Relaxed point defects in Sr3La5Al8O24 (Pm-3m)

Each is one defect in a periodic cell, named by the atoms that it adds and removes. Nearby atoms may have rearranged, and its site needn't be the most stable one. Unless it was free, the lattice is the bulk crystal's, which may come from another functional.

One O vacancy (Al16La10O47Sr6, net moment 2.1 μB), relaxed in r2SCAN:
79
Lattice="7.5816 7.5816 0 7.5816 0 7.5816 -15.1633 -15.1633 -15.1633" pbc="T T T"
Al -13.073 -13.261 -13.261
O -9.489 -11.373 -13.27
Al -9.468 -9.482 -13.263
O -5.87 -7.507 -13.274
O -9.489 -13.27 -11.373
O -9.467 -9.47 -11.375
O -5.696 -9.47 -11.375
La -11.33 -11.342 -11.342
La -7.582 -7.655 -11.299
Al -9.468 -13.263 -9.482
O -9.467 -11.375 -9.47
O -5.696 -11.375 -9.47
Al -5.67 -9.484 -9.484
O -5.684 -7.581 -9.457
O -7.582 -9.444 -9.444
O -1.899 -7.578 -9.443
O -3.786 -5.681 -9.447
La -7.582 -11.299 -7.655
O -5.684 -9.457 -7.581
O -1.899 -9.443 -7.578
La -3.833 -7.612 -7.612
O -5.87 -13.274 -7.507
O -1.711 -5.692 -7.507
O -3.786 -9.447 -5.681
O -1.711 -7.507 -5.692
O -3.844 -5.727 -5.727
Al -2.09 -5.68 -5.68
O -1.803 -3.849 -5.692
O 1.803 -3.849 -5.692
Al -1.89 -1.91 -5.676
O 0 -1.88 -5.728
Al 1.89 -1.91 -5.676
O 1.842 -0.003 -5.708
O -1.803 -5.692 -3.849
O 1.803 -5.692 -3.849
O -1.89 -1.896 -3.793
O 1.89 -1.896 -3.793
Sr 3.769 -0.005 -3.782
O 1.908 1.894 -3.791
Sr 0 -3.734 -3.734
Al -1.89 -5.676 -1.91
O 0 -5.728 -1.88
Al 1.89 -5.676 -1.91
O -1.89 -3.793 -1.896
O 1.89 -3.793 -1.896
O 0 -1.863 -1.863
Al 1.911 -1.904 -1.904
O 3.793 -1.907 -1.907
Al 5.67 -1.903 -1.903
O 1.899 0.004 -1.861
O 5.684 0.001 -1.875
O 3.786 1.901 -1.865
La 0 -0.064 -0.064
O 1.842 -5.708 -0.003
Sr 3.769 -3.782 -0.005
O 1.899 -1.861 0.004
O 5.684 -1.875 0.001
La 3.833 -0.03 -0.03
La 7.582 0.016 0.016
O 5.74 1.874 -0.003
Sr 3.812 3.799 -0.005
La 7.582 3.771 0.013
O 1.908 -3.791 1.894
O 3.786 -1.865 1.901
O 5.74 -0.003 1.874
O 3.844 1.855 1.855
Al 5.695 1.902 1.902
O 7.582 1.894 1.894
Al 9.468 1.902 1.902
O 7.582 5.657 1.853
Al 9.468 5.681 1.9
Sr 3.812 -0.005 3.799
La 7.582 0.013 3.771
Sr 7.582 3.778 3.778
La 11.33 3.821 3.821
O 7.582 1.853 5.657
Al 9.468 1.9 5.681
O 11.371 5.675 5.675
Al 13.252 5.677 5.677
